Relaxed surfaces of TlTi2Cu3S5 (Cmcm)

Miller indices refer to the conventional cell with roughly a = 3.6 Å, b = 13.2 Å, c = 15.3 Å. A slab's termination, or an adsorbate's site, needn't be the most stable one. Unless it was free, the lattice is the bulk crystal's, which may come from another functional.

A (001) slab (12 Cu, 20 S, 8 Ti and 4 Tl atoms), relaxed in r2SCAN with the first 14 atoms held:
44
Lattice="7.1686 0 0 1.9182 7.157 0 0 0 27.7699" pbc="T T F"
Cu 2.069 3.281 11.763
Cu 3.028 6.86 11.763
S 2.876 1.146 12.174
S 3.835 4.725 12.174
Ti 5.173 2.453 12.538
Ti 6.132 6.032 12.538
S 6.306 0.232 12.846
S 7.265 3.811 12.846
Cu 5.258 0.513 14.924
Tl 1.43 1.536 14.924
S 4.442 2.649 14.924
Cu 6.218 4.091 14.924
Tl 2.389 5.115 14.924
S 5.402 6.227 14.924
S 3.623 0.946 7.257
S 4.582 4.524 7.257
Tl 6.499 2.093 7.403
Tl 7.458 5.671 7.403
Cu 3.082 3.008 7.666
Cu 4.041 6.587 7.666
S 1.774 3.36 9.457
S 2.733 6.938 9.457
Ti 2.931 1.132 9.692
Ti 3.89 4.711 9.692
S 5.251 2.433 10.079
S 6.21 6.011 10.079
Cu 6.022 0.307 10.536
Cu 6.981 3.886 10.536
S 6.282 0.241 17.042
S 7.241 3.819 17.042
Ti 5.175 2.463 17.339
Ti 6.135 6.042 17.339
S 2.853 1.149 17.542
S 3.812 4.728 17.542
Cu 2.04 3.301 18.108
Cu 2.999 6.88 18.108
Cu 6.067 0.272 19.447
Cu 7.026 3.851 19.447
Ti 2.952 1.114 19.851
S 5.218 2.429 19.85
Ti 3.911 4.693 19.851
S 6.177 6.007 19.85
S 1.927 3.316 20.388
S 2.886 6.895 20.388

A (010) slab (24 Cu, 40 S, 16 Ti and 8 Tl atoms), relaxed in r2SCAN with the first 40 atoms held:
88
Lattice="7.4096 0 0 0 15.1477 0 0 0 26.7618" pbc="T T F"
Ti 0.004 1.401 10.818
Ti 3.709 1.401 10.818
Ti 0.004 6.173 10.818
Ti 3.709 6.173 10.818
S 0.004 8.611 10.9
S 3.709 8.611 10.9
S 0.004 14.111 10.9
S 3.709 14.111 10.9
Cu 1.857 3.787 11.403
Cu 5.561 3.787 11.403
Cu 1.856 8.2 12.232
Cu 5.56 8.2 12.232
Cu 1.856 14.521 12.232
Cu 5.56 14.521 12.232
Tl 0.002 11.361 12.398
Tl 3.707 11.361 12.398
S 1.857 1.709 12.488
S 5.562 1.709 12.488
S 1.857 5.865 12.488
S 5.562 5.865 12.488
S 1.855 9.283 14.274
S 5.56 9.283 14.274
S 1.855 13.439 14.274
S 5.56 13.439 14.274
Tl 0.005 3.787 14.364
Tl 3.71 3.787 14.364
Cu 1.856 0.626 14.53
Cu 5.561 0.626 14.53
Cu 1.856 6.947 14.53
Cu 5.561 6.947 14.53
Cu 1.855 11.361 15.359
Cu 5.56 11.361 15.359
S 0.003 1.037 15.862
S 3.708 1.037 15.862
S 0.003 6.537 15.862
S 3.708 6.537 15.862
Ti 0.003 8.975 15.944
Ti 3.707 8.975 15.944
Ti 0.003 13.746 15.944
Ti 3.707 13.746 15.944
Tl 1.209 3.787 7.335
Tl 4.914 3.787 7.335
S 0 9.418 7.378
S 3.705 9.418 7.378
S 0 13.304 7.378
S 3.705 13.304 7.378
Cu 0.002 0.252 8.062
Cu 3.707 0.252 8.062
Cu 0.002 7.322 8.062
Cu 3.707 7.322 8.062
Cu 0.002 11.361 8.546
Cu 3.707 11.361 8.546
S 1.857 1.136 8.844
S 5.562 1.136 8.844
S 1.857 6.438 8.844
S 5.562 6.438 8.844
Ti 1.85 9.108 8.999
Ti 5.555 9.108 8.999
Ti 1.85 13.613 8.999
Ti 5.555 13.613 8.999
S 1.854 11.361 9.921
S 5.559 11.361 9.921
S 0.006 3.787 10.062
S 3.711 3.787 10.062
S 0.001 11.361 16.7
S 3.706 11.361 16.7
S 1.858 3.787 16.841
S 5.563 3.787 16.841
Ti 1.861 1.535 17.762
Ti 5.566 1.535 17.762
Ti 1.861 6.039 17.762
Ti 5.566 6.039 17.762
S 1.855 8.709 17.917
S 5.559 8.709 17.917
S 1.855 14.012 17.917
S 5.559 14.012 17.917
Cu 0.005 3.787 18.216
Cu 3.71 3.787 18.216
Cu 0.005 7.825 18.7
Cu 3.71 7.825 18.7
Cu 0.005 14.896 18.7
Cu 3.71 14.896 18.7
S 0.006 1.844 19.384
S 3.711 1.844 19.384
S 0.006 5.73 19.384
S 3.711 5.73 19.384
Tl 2.502 11.361 19.427
Tl 6.207 11.361 19.427

A (010) slab (24 Cu, 40 S, 16 Ti and 8 Tl atoms, net moment 1.1 μB), relaxed in r2SCAN with the first 40 atoms held:
88
Lattice="7.4096 0 0 0 15.1477 0 0 0 26.7618" pbc="T T F"
Ti 0.004 1.401 10.818
Ti 3.709 1.401 10.818
Ti 0.004 6.173 10.818
Ti 3.709 6.173 10.818
S 0.004 8.611 10.9
S 3.709 8.611 10.9
S 0.004 14.111 10.9
S 3.709 14.111 10.9
Cu 1.857 3.787 11.403
Cu 5.561 3.787 11.403
Cu 1.856 8.2 12.232
Cu 5.56 8.2 12.232
Cu 1.856 14.521 12.232
Cu 5.56 14.521 12.232
Tl 0.002 11.361 12.398
Tl 3.707 11.361 12.398
S 1.857 1.709 12.488
S 5.562 1.709 12.488
S 1.857 5.865 12.488
S 5.562 5.865 12.488
S 1.855 9.283 14.274
S 5.56 9.283 14.274
S 1.855 13.439 14.274
S 5.56 13.439 14.274
Tl 0.005 3.787 14.364
Tl 3.71 3.787 14.364
Cu 1.856 0.626 14.53
Cu 5.561 0.626 14.53
Cu 1.856 6.947 14.53
Cu 5.561 6.947 14.53
Cu 1.855 11.361 15.359
Cu 5.56 11.361 15.359
S 0.003 1.037 15.862
S 3.708 1.037 15.862
S 0.003 6.537 15.862
S 3.708 6.537 15.862
Ti 0.003 8.975 15.944
Ti 3.707 8.975 15.944
Ti 0.003 13.746 15.944
Ti 3.707 13.746 15.944
Tl 0.939 3.787 7.365
Tl 4.651 3.787 7.352
S 3.726 9.415 7.381
S 7.403 9.416 7.375
S 3.726 13.307 7.381
S 7.403 13.305 7.375
Cu 0.018 0.255 8.083
Cu 3.715 0.255 8.099
Cu 0.018 7.319 8.083
Cu 3.715 7.319 8.099
Cu 0.031 11.361 8.53
Cu 3.695 11.361 8.535
S 5.577 1.193 8.805
S 5.577 6.381 8.805
S 1.866 1.165 8.853
S 1.866 6.409 8.853
Ti 5.567 9.141 8.939
Ti 5.567 13.581 8.939
Ti 1.856 9.088 9.053
Ti 1.856 13.633 9.053
S 1.859 11.361 9.923
S 5.566 11.361 9.899
S 0.005 3.787 10.086
S 3.707 3.787 10.082
S 0.005 11.361 16.679
S 3.706 11.361 16.676
S 1.852 3.787 16.839
S 5.555 3.787 16.862
Ti 1.856 1.515 17.709
Ti 1.856 6.059 17.709
Ti 5.554 1.567 17.823
Ti 5.554 6.007 17.823
S 1.846 8.739 17.908
S 1.846 13.983 17.908
S 5.545 8.767 17.957
S 5.545 13.955 17.957
Cu 0.016 3.787 18.227
Cu 3.68 3.787 18.232
Cu 3.694 7.829 18.679
Cu 7.406 7.829 18.663
Cu 3.694 14.893 18.679
Cu 7.406 14.893 18.663
S 3.718 1.843 19.387
S 7.395 1.841 19.381
S 3.718 5.731 19.387
S 7.395 5.733 19.381
Tl 2.772 11.361 19.396
Tl 6.47 11.361 19.41
